Relaxed crystal structures

Zr4Cu2In5 (P2/m), relaxed in r2SCAN:
{"group": "P2/m", "cell": {"a": 7.483, "b": 3.219, "c": 9.369, "beta": 94.58}, "sites": [["Zr", "2m", 0.2693, 0, 0.5572], ["Zr", "2m", 0.3248, 0, 0.1383], ["Cu", "2n", 0.4347, 0.5, 0.37], ["In", "1b", 0, 0.5, 0], ["In", "2n", 0.05, 0.5, 0.3204], ["In", "2n", 0.3276, 0.5, 0.8464]]}

Zr4Cu2In5 (C2/m), relaxed in r2SCAN:
{"group": "C2/m", "cell": {"a": 16.364, "b": 4.161, "c": 6.957, "beta": 105.58}, "sites": [["Zr", "4i", 0.3623, 0, 0.0886], ["Zr", "4i", 0.5698, 0, 0.387], ["Cu", "4i", 0.0446, 0, 0.6668], ["In", "2a", 0, 0, 0], ["In", "4i", 0.1984, 0, 0.6587], ["In", "4i", 0.182, 0, 0.229]]}

Mg2ZrSn (P4/mmm), relaxed in r2SCAN:
{"group": "P4/mmm", "cell": {"a": 4.336, "c": 4.508}, "sites": [["Mg", "2e", 0, 0.5, 0.5], ["Zr", "1a", 0, 0, 0], ["Sn", "1c", 0.5, 0.5, 0]]}

Mg2ZrSn (P4/nmm), relaxed in r2SCAN:
{"group": "P4/nmm", "origin": 2, "cell": {"a": 3.167, "c": 18.338}, "sites": [["Zr", "2c", 0.25, 0.25, 0.0623], ["Sn", "2c", 0.25, 0.25, 0.8128], ["Mg", "2c", 0.25, 0.25, 0.3115], ["Mg", "2c", 0.25, 0.25, 0.5632]]}
